Relaxed point defects in SiC (P63mc)

Each is one defect in a periodic cell, named by the atoms that it adds and removes. Nearby atoms may have rearranged, and its site needn't be the most stable one. Unless it was free, the lattice is the bulk crystal's, which may come from another functional.

One interstitial H atom (C12HSi12, net moment 1 μB), relaxed in r2SCAN with the lattice free:
25
Lattice="4.6283 2.6722 -0.0001 0 5.3443 -0.0002 0 0.0008 10.2868" pbc="T T T"
Si 0 1.728 1.907
C 1.597 2.65 1.907
C 0 5.229 1.907
C 3.031 5.323 1.907
Si 1.543 4.401 2.593
Si 3.085 7.073 2.593
H 0 1.731 3.7
C 1.543 4.401 4.528
C 3.085 7.073 4.527
C 0 1.729 4.79
Si 1.572 2.636 5.223
Si 0 5.258 5.222
Si 3.056 5.308 5.222
C 1.556 2.627 7.109
C 0 5.277 7.109
C 3.072 5.3 7.109
Si 0 3.507 7.745
Si 3.088 3.512 7.745
Si 1.54 6.184 7.745
C 0 3.517 9.634
C 3.08 3.508 9.634
C 1.548 6.18 9.634
Si 1.54 2.619 10.263
Si 0 5.295 10.263
Si 3.088 5.291 10.263

One interstitial Na atom (C48NaSi48, charge +1), loosely relaxed in r2SCAN:
97
Lattice="0 0 10.0766 9.2328 5.3306 0 0 10.6611 0" pbc="T T T"
C 4.686 2.706 1.841
C 1.536 7.911 1.839
C 7.619 8.038 1.838
C 1.536 2.673 1.87
C 3.085 5.316 1.875
C 6.16 5.343 1.876
C 9.224 5.326 1.87
C 4.6 7.992 1.876
C 9.222 10.648 1.875
C 3.083 10.657 1.872
C 6.146 10.675 1.877
C 7.707 13.325 1.877
Si 3.212 1.856 2.431
Si 9.091 7.186 2.429
Si 1.534 9.612 2.431
Si 1.536 4.446 2.508
Si 7.687 4.439 2.507
Si 4.631 4.462 2.51
Si 3.084 7.078 2.507
Si 6.125 7.111 2.508
Si 4.618 9.768 2.507
Si 7.673 9.793 2.507
Si 6.18 12.442 2.509
Si 9.22 12.41 2.509
Na 1.537 0.887 3.428
C 4.618 4.446 4.401
C 7.672 4.431 4.403
C 1.535 4.463 4.403
C 3.077 7.098 4.398
C 6.147 7.109 4.4
C 9.177 7.136 4.418
C 1.537 9.705 4.419
C 4.635 9.759 4.403
C 7.685 9.778 4.399
C 6.157 12.439 4.4
C 9.227 12.431 4.4
C 3.132 12.465 4.422
Si 4.644 2.683 5.049
Si 3.083 5.331 5.029
Si 6.147 5.336 5.029
Si 1.537 7.956 5.047
Si 4.612 7.985 5.029
Si 7.664 8.012 5.044
Si 6.159 10.667 5.029
Si 9.223 10.662 5.028
Si 7.693 13.318 5.029
Si 1.538 2.731 5.075
Si 3.135 10.624 5.077
Si 9.175 15.956 5.074
C 1.538 2.667 6.934
C 4.625 2.669 6.929
C 3.079 5.327 6.913
C 6.155 5.335 6.913
C 1.536 7.982 6.926
C 4.613 7.993 6.913
C 7.683 8.002 6.924
C 3.081 10.655 6.937
C 6.154 10.664 6.913
C 9.227 10.658 6.912
C 7.695 13.325 6.913
C 9.226 15.986 6.933
Si 6.166 3.562 7.546
Si 1.538 6.203 7.545
Si 4.615 6.218 7.547
Si 6.144 8.89 7.546
Si 9.225 8.889 7.55
Si 7.694 11.55 7.547
Si 3.085 3.558 7.552
Si 7.686 6.225 7.551
Si 3.077 8.87 7.552
Si 1.538 11.547 7.551
Si 4.625 11.553 7.553
Si 9.232 14.203 7.553
C 1.539 0.888 9.442
C 3.085 3.551 9.443
C 6.172 3.564 9.433
C 1.538 6.198 9.432
C 4.617 6.218 9.441
C 7.691 6.227 9.44
C 0.004 8.879 9.443
C 3.073 8.877 9.442
C 6.136 8.895 9.433
C 9.224 8.885 9.439
C 4.618 11.556 9.443
C 7.692 11.551 9.441
Si 4.639 2.678 10.034
Si 1.537 7.968 10.032
Si 7.669 8.01 10.031
Si 1.536 2.668 10.053
Si 3.08 5.325 10.062
Si 6.157 5.336 10.063
Si 9.228 5.33 10.054
Si 4.609 7.993 10.063
Si 3.078 10.657 10.055
Si 6.151 10.666 10.064
Si 9.226 10.657 10.062
Si 7.698 13.325 10.064

One C vacancy (C47Si48), loosely relaxed in r2SCAN:
95
Lattice="0 0 10.0766 9.2328 5.3306 0 0 10.6611 0" pbc="T T T"
Si 1.52 2.65 0.026
Si 9.037 5.219 0.05
Si 1.517 8.012 0.003
Si 7.695 7.972 0.002
Si 3.053 10.656 0.025
C 6.106 5.346 1.848
C 7.681 13.278 1.848
C 1.591 2.699 1.903
C 4.637 2.68 1.884
C 0.011 5.337 1.887
C 3.061 5.371 1.887
C 7.766 7.905 1.894
C 4.624 8.006 1.886
C 1.495 8.109 1.896
C 6.176 10.629 1.887
C 3.128 10.693 1.903
Si 7.687 4.439 2.289
Si 3.116 1.802 2.53
Si 1.546 4.463 2.529
Si 4.607 4.457 2.513
Si 6.168 7.099 2.508
Si 3.066 7.16 2.521
Si 7.732 9.737 2.522
Si 4.634 9.772 2.529
Si 6.16 12.424 2.512
Si 9.23 12.457 2.509
Si 0.166 1.716 2.608
Si 1.564 9.951 2.608
C 7.746 4.474 4.293
C 3.09 1.787 4.427
C 1.549 4.448 4.424
C 4.624 4.45 4.402
C 0.013 7.112 4.401
C 3.082 7.12 4.412
C 6.162 7.12 4.401
C 4.623 9.783 4.424
C 7.705 9.774 4.413
C 6.163 12.444 4.401
C 0.023 1.799 4.473
C 1.566 9.786 4.473
Si 0.014 0.012 5.043
Si 4.63 2.675 5.037
Si 0.008 5.336 5.037
Si 3.086 5.339 5.035
Si 6.18 5.337 4.984
Si 1.548 8 5.043
Si 4.623 8.004 5.037
Si 7.7 8.005 5.042
Si 6.165 10.667 5.036
Si 7.71 13.347 4.985
Si 1.56 2.675 5.074
Si 3.094 10.678 5.074
C 4.613 2.666 6.925
C 3.07 5.327 6.923
C 6.155 5.326 6.885
C 9.213 5.321 6.928
C 1.537 7.993 6.926
C 4.612 7.999 6.924
C 7.689 7.999 6.925
C 6.146 10.659 6.923
C 9.231 10.659 6.924
C 7.687 13.332 6.886
C 1.537 2.654 6.965
C 3.065 10.668 6.965
Si 6.154 3.555 7.534
Si 4.609 6.217 7.535
Si 7.677 6.217 7.536
Si 7.687 11.547 7.536
Si 9.221 14.204 7.537
Si 1.501 0.868 7.606
Si 3.076 3.551 7.569
Si 1.533 6.221 7.561
Si 3.072 8.883 7.567
Si 6.153 8.881 7.561
Si 9.227 8.883 7.567
Si 4.612 11.553 7.569
C 6.144 3.549 9.432
C 4.581 6.219 9.428
C 7.63 6.22 9.414
C 7.674 11.522 9.429
C 9.201 14.161 9.415
C 3.062 3.543 9.462
C 1.522 6.225 9.459
C 3.065 8.885 9.462
C 6.15 8.87 9.459
C 9.226 8.876 9.461
C 4.598 11.545 9.462
C 1.451 0.84 9.553
Si 6.105 5.334 10.044
Si 7.67 13.284 10.044
Si 4.608 2.663 10.074
Si 3.053 5.332 10.075
Si 4.604 7.992 10.074
Si 6.141 10.643 10.075
Si 9.222 10.655 10.074

One C vacancy (C91Si92, charge +1, atomic moments summing to 0.5 μB), relaxed in r2SCAN:
183
Lattice="1.5388 7.9959 10.0766 10.7716 7.9959 0 -9.2328 10.6611 0" pbc="T T T"
Si 1.53 2.664 0.002
Si 3.073 5.328 -0.001
Si -6.16 10.653 0.002
Si 3.078 10.663 0
Si -4.619 13.325 0.001
Si 4.617 13.331 0.002
C 1.563 2.666 1.889
C 0.003 5.323 1.888
C 3.081 5.331 1.889
C -4.616 7.997 1.888
C -1.538 7.994 1.885
C 1.537 7.997 1.887
C 4.614 7.998 1.885
C 7.675 8.007 1.866
C 9.269 10.605 1.888
C -6.138 10.677 1.89
C -3.073 10.662 1.886
C 0.003 10.664 1.886
C 3.081 10.667 1.888
C 6.159 10.663 1.887
C -4.606 13.331 1.889
C -1.538 13.325 1.884
C 1.541 13.335 1.887
C 4.613 13.343 1.891
C 7.705 13.312 1.888
C -3.077 15.993 1.885
C 0 15.976 1.868
C 3.05 16.051 1.89
Si -0.049 17.743 2.445
Si -1.523 4.427 2.524
Si 1.545 4.453 2.525
Si -3.072 7.102 2.519
Si 0 7.107 2.516
Si 3.075 7.11 2.518
Si 6.141 7.102 2.518
Si -4.598 9.769 2.528
Si -1.534 9.772 2.517
Si 1.542 9.775 2.517
Si 4.616 9.774 2.519
Si 7.694 9.773 2.522
Si -6.129 12.45 2.53
Si -3.073 12.437 2.521
Si 0.001 12.441 2.518
Si 3.078 12.443 2.52
Si 6.156 12.442 2.52
Si -4.614 15.106 2.52
Si -1.55 15.096 2.519
Si 1.539 15.106 2.522
Si 4.614 15.123 2.526
Si 3.137 17.818 2.584
Si 1.611 20.456 2.582
C 1.543 4.445 4.416
C -0.003 7.103 4.41
C 3.078 7.109 4.413
C -4.612 9.774 4.417
C -1.537 9.771 4.411
C 1.539 9.771 4.412
C 4.616 9.772 4.415
C 7.694 9.776 4.409
C -6.146 12.443 4.42
C -3.074 12.44 4.414
C 0.001 12.44 4.411
C 3.078 12.437 4.415
C 6.153 12.44 4.412
C 9.232 12.432 4.413
C -4.609 15.107 4.414
C -1.534 15.107 4.409
C 1.542 15.104 4.41
C 4.612 15.108 4.415
C 7.69 15.101 4.411
C -3.073 17.77 4.409
C 0.026 17.785 4.359
C 3.09 17.774 4.443
C 1.55 20.441 4.442
Si -0.002 5.329 5.036
Si -1.543 7.993 5.031
Si 1.535 7.995 5.03
Si 4.615 7.997 5.038
Si -3.071 10.663 5.04
Si 0.001 10.662 5.032
Si 3.076 10.658 5.039
Si 6.151 10.664 5.037
Si 9.224 10.665 5.046
Si -4.606 13.333 5.043
Si -1.535 13.327 5.039
Si 1.539 13.323 5.038
Si 4.614 13.326 5.039
Si 7.691 13.326 5.037
Si -6.149 15.995 5.036
Si -3.072 15.995 5.04
Si 0.008 15.992 5.023
Si 3.077 15.983 5.049
Si 6.154 15.991 5.041
Si -1.536 18.664 5.023
Si 1.547 18.661 5.048
Si 4.636 18.668 5.056
Si 3.097 21.333 5.054
C 1.53 7.99 6.923
C -3.076 10.663 6.927
C 0.001 10.661 6.921
C 3.074 10.652 6.935
C 6.152 10.66 6.924
C -4.613 13.331 6.931
C -1.537 13.326 6.927
C 1.538 13.325 6.926
C 4.613 13.322 6.927
C 7.69 13.323 6.925
C 10.767 13.322 6.924
C -6.153 15.994 6.924
C -3.077 15.993 6.927
C 0.001 15.998 6.913
C 3.075 15.99 6.93
C 6.152 15.99 6.926
C 9.225 15.988 6.92
C -4.624 18.658 6.933
C -1.538 18.657 6.915
C 1.538 18.658 6.927
C 4.622 18.661 6.935
C -0.004 21.32 6.927
C 3.083 21.325 6.934
Si -0.011 8.884 7.534
Si 9.226 14.212 7.55
Si -7.698 16.872 7.537
Si 3.061 8.874 7.563
Si -1.536 11.548 7.557
Si 1.537 11.548 7.557
Si 4.613 11.545 7.56
Si 7.689 11.548 7.558
Si -3.073 14.217 7.56
Si 0.001 14.216 7.553
Si 3.076 14.212 7.56
Si 6.15 14.213 7.556
Si -4.615 16.88 7.558
Si -1.538 16.882 7.551
Si 1.537 16.881 7.557
Si 4.614 16.88 7.559
Si 7.687 16.881 7.552
Si -3.082 19.546 7.556
Si -0.003 19.544 7.556
Si 3.08 19.547 7.561
Si 6.16 19.551 7.564
Si 1.536 22.205 7.554
Si 4.621 22.216 7.563
C 0 14.215 9.45
C 9.226 14.211 9.446
C -1.541 16.88 9.446
C 1.536 16.881 9.45
C 7.68 16.882 9.445
C 10.738 16.884 9.436
C -0.006 19.542 9.449
C 1.532 22.199 9.445
C 3.064 24.846 9.439
C 3.037 8.86 9.5
C -1.534 11.545 9.456
C 1.536 11.546 9.453
C 4.609 11.54 9.455
C -3.075 14.215 9.455
C 3.075 14.213 9.454
C 6.149 14.212 9.451
C -4.619 16.879 9.454
C 4.612 16.882 9.452
C -3.088 19.544 9.454
C 3.077 19.547 9.453
C 6.157 19.551 9.456
C -1.544 22.209 9.452
C 4.617 22.218 9.459
Si 12.224 15.943 10.018
Si 0.004 10.657 10.071
Si -1.536 13.323 10.075
Si 1.538 13.326 10.075
Si 7.686 13.323 10.072
Si -3.076 15.99 10.075
Si -0.001 15.992 10.073
Si 3.075 15.992 10.075
Si 6.146 15.991 10.073
Si 9.204 15.989 10.056
Si -1.542 18.654 10.074
Si 1.538 18.657 10.075
Si 7.692 18.658 10.075
Si -0.006 21.316 10.072
Si 3.078 21.323 10.075
Si 1.522 23.966 10.057
Si 4.617 23.994 10.074

N in place of one C atom (C47NSi48, charge -1), loosely relaxed in r2SCAN:
96
Lattice="0 0 10.0766 9.2328 5.3306 0 0 10.6611 0" pbc="T T T"
Si 0.001 0.091 0.015
Si 1.462 2.62 0.014
Si 7.773 7.95 0.015
Si 0 1.777 1.895
C 1.607 2.704 1.9
C 0.001 5.325 1.882
C 3.08 5.335 1.884
C 6.16 5.332 1.884
C 1.543 7.991 1.885
C 4.612 7.995 1.884
C 7.63 8.035 1.899
C 0.003 10.585 1.899
C 3.074 10.664 1.883
C 6.154 10.666 1.884
C 4.623 13.326 1.885
C 7.692 13.322 1.885
Si 3.08 1.784 2.518
Si 1.546 4.44 2.519
Si 4.615 4.442 2.509
Si -0.001 7.107 2.507
Si 3.077 7.106 2.505
Si 6.15 7.114 2.516
Si 1.535 9.764 2.517
Si 4.617 9.771 2.507
Si 7.685 9.773 2.518
Si 6.155 12.437 2.505
Si 7.698 15.096 2.516
C 3.053 1.769 4.414
C 1.52 4.424 4.414
C 4.61 4.437 4.406
C 7.701 4.466 4.412
C 0 7.114 4.405
C 3.078 7.107 4.409
C 6.18 7.1 4.412
C 1.533 9.796 4.413
C 4.623 9.768 4.405
C 7.713 9.755 4.414
C 6.155 12.438 4.408
N 0 1.775 4.582
Si 0.001 0.03 5.045
Si 1.512 2.649 5.044
Si 4.606 2.661 5.036
Si 0.001 5.338 5.034
Si 3.07 5.322 5.036
Si 6.15 5.326 5.034
Si 1.537 8.006 5.036
Si 4.629 7.991 5.035
Si 7.722 7.98 5.044
Si 3.086 10.656 5.034
Si 6.165 10.653 5.036
Si 7.698 13.338 5.036
C 1.541 2.665 6.92
C 0.001 5.338 6.911
C 3.076 5.329 6.92
C 6.15 5.326 6.911
C 1.541 7.998 6.92
C 4.62 7.994 6.92
C 7.693 7.997 6.92
C 0.002 10.657 6.92
C 3.086 10.656 6.911
C 6.159 10.66 6.92
C 4.615 13.324 6.92
C 7.694 13.328 6.92
Si 0.002 3.562 7.552
Si 3.076 3.552 7.568
Si 6.154 3.554 7.555
Si 1.539 6.221 7.555
Si 4.617 6.216 7.555
Si 7.689 6.215 7.55
Si 0.002 8.887 7.569
Si 3.083 8.884 7.555
Si 6.16 8.883 7.568
Si 1.548 11.545 7.552
Si 4.619 11.546 7.555
Si 7.698 11.552 7.555
C 3.066 3.546 9.448
C 0.001 3.595 9.414
C 6.15 3.552 9.448
C 1.54 6.227 9.448
C 4.613 6.215 9.448
C 7.661 6.199 9.41
C 0.003 8.899 9.449
C 3.087 8.88 9.448
C 6.17 8.878 9.448
C 1.577 11.528 9.415
C 4.624 11.546 9.448
C 7.695 11.558 9.448
Si 4.604 2.662 10.069
Si 0 5.335 10.062
Si 3.07 5.321 10.068
Si 6.154 5.329 10.063
Si 1.535 8.008 10.07
Si 4.631 7.994 10.069
Si 3.082 10.657 10.063
Si 6.164 10.651 10.069
Si 7.7 13.339 10.069

N in place of one C atom (C91NSi92, charge +1), relaxed in r2SCAN:
184
Lattice="1.5388 7.9959 10.0766 10.7716 7.9959 0 -9.2328 10.6611 0" pbc="T T T"
Si -0.001 0.006 -0.001
Si -1.536 2.665 -0.001
Si 1.534 2.665 -0.001
Si -3.076 5.332 0.001
Si -0.001 5.333 -0.001
Si 3.075 5.332 0.002
Si 6.153 5.332 0
Si -4.616 7.996 0.002
Si -1.539 7.998 -0.001
Si 1.539 7.999 0
Si 4.615 7.996 0.002
Si 7.692 7.997 -0.001
Si -6.155 10.661 -0.001
Si -3.079 10.661 0.001
Si 0.001 10.663 0.001
Si 3.081 10.662 0.002
Si 6.156 10.66 0.001
Si -4.618 13.325 -0.001
Si -1.539 13.328 0.001
Si 1.539 13.329 0.001
Si 4.618 13.327 0
Si -0.002 15.997 0.001
Si 3.078 15.994 0
C 1.533 2.663 1.91
C 0 5.334 1.891
C 3.075 5.331 1.892
C -4.615 7.996 1.891
C -1.538 7.998 1.888
C 1.538 7.999 1.889
C 4.615 7.995 1.89
C 7.691 7.995 1.89
C -6.154 10.661 1.89
C -3.077 10.663 1.889
C 0 10.664 1.888
C 3.079 10.663 1.889
C 6.157 10.661 1.891
C 9.239 10.659 1.91
C -4.619 13.326 1.89
C -1.54 13.328 1.888
C 1.539 13.33 1.888
C 4.618 13.328 1.889
C 7.696 13.327 1.891
C -3.081 15.99 1.889
C -0.001 15.994 1.89
C 3.078 15.994 1.89
C 1.538 18.665 1.91
Si -1.537 4.451 2.517
Si 1.537 4.451 2.517
Si -3.075 7.109 2.521
Si 0 7.114 2.52
Si 3.075 7.11 2.521
Si 6.15 7.105 2.521
Si -4.612 9.771 2.521
Si -1.537 9.775 2.521
Si 1.539 9.776 2.52
Si 4.615 9.772 2.52
Si 7.688 9.769 2.517
Si 10.771 9.774 2.494
Si -6.15 12.434 2.516
Si -3.077 12.438 2.52
Si 0 12.44 2.52
Si 3.078 12.44 2.52
Si 6.155 12.439 2.52
Si -4.619 15.103 2.521
Si -1.542 15.103 2.52
Si 1.539 15.104 2.52
Si 4.619 15.104 2.52
Si -0.009 17.766 2.516
Si 3.085 17.767 2.516
C 1.524 4.43 4.413
C -0.001 7.109 4.417
C 3.074 7.104 4.417
C -4.618 9.774 4.416
C -1.541 9.773 4.416
C 1.539 9.774 4.416
C 4.622 9.772 4.416
C 7.713 9.769 4.413
C -6.175 12.434 4.413
C -3.085 12.44 4.414
C -0.002 12.44 4.413
C 3.077 12.439 4.414
C 6.156 12.439 4.415
C 9.247 12.426 4.414
C -4.619 15.103 4.417
C -1.537 15.109 4.414
C 1.538 15.108 4.414
C 4.613 15.11 4.415
C 7.695 15.099 4.416
C -3.077 17.769 4.416
C 0.004 17.789 4.412
C 3.072 17.789 4.412
N 1.538 20.436 4.413
Si -0.001 5.342 5.047
Si -1.541 7.998 5.041
Si 1.539 7.999 5.041
Si 4.615 7.996 5.041
Si -3.077 10.663 5.042
Si -0.002 10.663 5.039
Si 3.078 10.663 5.04
Si 6.154 10.665 5.042
Si 9.211 10.676 5.046
Si -4.617 13.33 5.043
Si -1.54 13.328 5.04
Si 1.537 13.327 5.039
Si 4.613 13.328 5.041
Si 7.69 13.326 5.043
Si -6.154 15.992 5.043
Si -3.078 15.992 5.042
Si 0.002 15.992 5.042
Si 3.074 15.992 5.042
Si 6.155 15.991 5.042
Si 1.538 18.634 5.045
Si -1.547 18.654 5.047
Si 4.623 18.654 5.047
Si 3.098 21.337 5.046
C 1.538 7.998 6.931
C -3.079 10.662 6.93
C -0.001 10.662 6.929
C 3.077 10.662 6.929
C 6.157 10.662 6.928
C -4.619 13.328 6.928
C -1.539 13.328 6.928
C 1.539 13.329 6.927
C 4.615 13.327 6.929
C 7.694 13.326 6.928
C 10.771 13.33 6.931
C -6.156 15.992 6.929
C -3.077 15.992 6.929
C 0.001 15.995 6.926
C 3.076 15.995 6.926
C 6.153 15.992 6.929
C 9.231 15.992 6.93
C -4.616 18.658 6.929
C -1.539 18.658 6.929
C 1.539 18.675 6.912
C 4.617 18.658 6.929
C 0.014 21.317 6.914
C 3.064 21.317 6.913
Si -0.001 8.886 7.558
Si 3.078 8.886 7.558
Si -1.538 11.55 7.559
Si 1.537 11.551 7.557
Si 4.613 11.55 7.56
Si 7.691 11.552 7.556
Si -3.076 14.216 7.561
Si 0 14.215 7.559
Si 3.076 14.216 7.56
Si 6.152 14.216 7.561
Si 9.229 14.218 7.561
Si -7.693 16.885 7.562
Si -4.614 16.882 7.56
Si -1.539 16.879 7.561
Si 1.538 16.88 7.556
Si 4.616 16.88 7.561
Si 7.692 16.881 7.56
Si -3.079 19.547 7.561
Si -0.006 19.544 7.563
Si 3.084 19.544 7.563
Si 6.158 19.548 7.562
Si 1.539 22.221 7.564
Si 4.619 22.214 7.557
C 1.539 16.887 9.448
C -1.538 22.209 9.449
C 4.614 22.212 9.449
C 3.076 8.886 9.457
C -1.536 11.549 9.459
C 4.613 11.549 9.459
C 1.538 11.551 9.456
C -3.077 14.215 9.455
C 0.001 14.217 9.453
C 3.076 14.217 9.454
C 6.153 14.214 9.455
C 9.23 14.217 9.454
C -4.616 16.881 9.454
C -1.54 16.881 9.453
C 4.617 16.881 9.453
C 7.693 16.88 9.454
C 10.771 16.882 9.456
C -3.079 19.545 9.453
C 0 19.547 9.451
C 3.078 19.548 9.451
C 6.158 19.547 9.454
C 1.539 22.214 9.452
C 3.077 24.881 9.459

N in place of one C atom (C47NSi48, charge -1), loosely relaxed in HSE06:
96
Lattice="0 0 10.0766 9.2328 5.3306 0 0 10.6611 0" pbc="T T T"
Si 0 0.077 0.007
Si 1.476 2.629 0.009
Si 7.761 7.957 0.007
Si 0.001 1.776 1.917
C 1.603 2.701 1.898
C 0 5.332 1.885
C 3.078 5.335 1.886
C 6.156 5.331 1.884
C 1.544 7.997 1.885
C 4.615 7.992 1.884
C 7.633 8.032 1.895
C 0.001 10.59 1.895
C 3.079 10.659 1.884
C 6.159 10.664 1.884
C 4.62 13.321 1.885
C 7.691 13.325 1.884
Si 3.077 1.779 2.518
Si 1.542 4.439 2.517
Si 4.61 4.437 2.507
Si 0 7.115 2.508
Si 3.078 7.108 2.502
Si 6.153 7.111 2.518
Si 1.535 9.771 2.519
Si 4.624 9.768 2.508
Si 7.69 9.771 2.519
Si 6.156 12.437 2.503
Si 7.696 15.099 2.517
C 3.054 1.768 4.414
C 1.52 4.425 4.413
C 4.607 4.436 4.403
C 7.699 4.465 4.414
C 0.001 7.116 4.405
C 3.078 7.107 4.404
C 6.177 7.098 4.414
C 1.533 9.798 4.414
C 4.625 9.768 4.405
C 7.714 9.755 4.415
C 6.156 12.436 4.405
N -0.001 1.776 4.603
Si 0 0.033 5.044
Si 1.51 2.648 5.045
Si 4.607 2.66 5.034
Si 0.002 5.34 5.035
Si 3.069 5.323 5.035
Si 6.146 5.324 5.033
Si 1.539 8.008 5.035
Si 4.627 7.991 5.035
Si 7.722 7.978 5.044
Si 3.087 10.656 5.034
Si 6.166 10.653 5.035
Si 7.697 13.337 5.034
C 0 -0.001 6.923
C 1.539 2.665 6.924
C 0.002 5.343 6.913
C 3.074 5.329 6.919
C 6.144 5.323 6.911
C 1.542 8 6.919
C 4.62 7.992 6.92
C 7.694 7.995 6.923
C 3.09 10.655 6.912
C 6.162 10.66 6.92
C 4.615 13.321 6.919
C 7.695 13.33 6.919
Si 0 3.567 7.55
Si 3.078 3.551 7.563
Si 1.54 6.225 7.556
Si 4.614 6.216 7.556
Si 7.682 6.211 7.55
Si 0.002 8.887 7.565
Si 3.084 8.884 7.556
Si 6.158 8.883 7.565
Si 1.552 11.541 7.551
Si 4.623 11.545 7.556
Si 7.698 11.554 7.556
Si 6.153 14.212 7.555
C 3.069 3.547 9.441
C 0.002 3.593 9.417
C 1.543 6.227 9.449
C 4.611 6.217 9.449
C 7.66 6.199 9.415
C 0.003 8.895 9.443
C 3.085 8.881 9.45
C 6.166 8.88 9.443
C 1.574 11.531 9.418
C 4.627 11.547 9.449
C 7.697 11.557 9.45
C 6.152 14.209 9.449
Si 4.603 2.664 10.068
Si 0.003 5.337 10.065
Si 3.07 5.318 10.069
Si 6.149 5.325 10.063
Si 1.534 8.008 10.068
Si 4.631 7.996 10.068
Si 6.165 10.649 10.068
Si 3.085 10.659 10.064
Si 7.703 13.338 10.068

One Si vacancy (C48Si47), relaxed in r2SCAN:
95
Lattice="0 0 10.0766 9.2328 5.3306 0 -9.2328 5.3306 0" pbc="T T T"
Si -4.615 2.666 0.002
Si 4.616 2.667 -0.001
Si -6.155 5.331 -0.001
Si -3.077 5.332 0.002
Si 0.001 5.33 -0.001
Si 3.079 5.33 -0.001
Si 6.158 5.332 0.001
Si -1.538 7.997 0.002
Si 1.54 7.995 0.002
C -1.692 2.765 1.83
C 1.694 2.755 1.812
C 0.009 10.479 1.83
C -6.148 5.326 1.888
C -3.082 5.341 1.889
C -0.001 5.339 1.888
C 3.081 5.335 1.888
C 6.153 5.329 1.89
C -4.611 7.997 1.888
C -1.541 7.992 1.89
C 1.546 7.987 1.889
C 4.612 7.996 1.89
Si -7.674 4.44 2.53
Si -4.61 4.44 2.52
Si 4.613 4.44 2.52
Si 7.682 4.447 2.531
Si -1.531 4.46 2.53
Si 1.526 4.452 2.525
Si -6.153 7.091 2.525
Si -3.079 7.11 2.522
Si 0.001 7.114 2.52
Si 3.079 7.105 2.522
Si 6.153 7.095 2.531
C -4.616 4.441 4.415
C -1.541 4.45 4.417
C 1.537 4.447 4.412
C 4.615 4.441 4.415
C -6.152 7.103 4.412
C -3.079 7.107 4.414
C -0.001 7.108 4.415
C 3.077 7.106 4.414
C 6.146 7.104 4.417
C -1.547 9.766 4.417
C 1.544 9.766 4.417
C -0.01 1.771 4.598
Si -1.559 2.674 5.028
Si 1.551 2.672 5.022
Si -6.155 5.329 5.041
Si -3.081 5.333 5.039
Si -0.001 5.332 5.041
Si 3.078 5.332 5.037
Si 6.153 5.329 5.043
Si -4.615 7.995 5.037
Si -1.541 7.992 5.039
Si 1.539 7.992 5.039
Si 4.612 7.996 5.039
Si -0.002 10.639 5.028
C -1.547 2.669 6.929
C 1.542 2.667 6.924
C -6.154 5.33 6.926
C -3.08 5.333 6.926
C 0 5.332 6.926
C 3.078 5.333 6.924
C 6.154 5.33 6.928
C -4.614 7.995 6.924
C -1.54 7.993 6.926
C 1.54 7.993 6.926
C 4.613 7.996 6.926
C -0.001 10.652 6.929
Si -0.001 3.554 7.549
Si -7.694 6.218 7.549
Si -1.538 0.889 7.552
Si -3.084 3.557 7.556
Si 3.083 3.557 7.55
Si 6.156 3.553 7.559
Si -4.617 6.22 7.558
Si -1.54 6.218 7.559
Si 1.539 6.218 7.558
Si 4.616 6.22 7.559
Si 0 8.877 7.556
Si 3.076 8.884 7.559
C -1.537 0.889 9.449
C -3.083 3.558 9.447
C 0.001 3.556 9.442
C 3.086 3.559 9.439
C -7.691 6.219 9.442
C 0.001 8.878 9.447
C -6.155 3.554 9.453
C 6.157 3.555 9.453
C -4.617 6.22 9.453
C -1.539 6.219 9.453
C 1.54 6.218 9.453
C 4.618 6.22 9.453
Si 0.004 0.01 10.064
Si -1.528 2.664 10.064
Si 1.535 2.663 10.053
